Relaxed crystal structures

ZrGa (Fm-3m), relaxed in r2SCAN:
{"group": "Fm-3m", "cell": {"a": 5.489}, "sites": [["Zr", "4a", 0, 0, 0], ["Ga", "4b", 0.5, 0.5, 0.5]]}

ZrAl (Fm-3m), relaxed in r2SCAN:
{"group": "Fm-3m", "cell": {"a": 5.566}, "sites": [["Zr", "4a", 0, 0, 0], ["Al", "4b", 0.5, 0.5, 0.5]]}
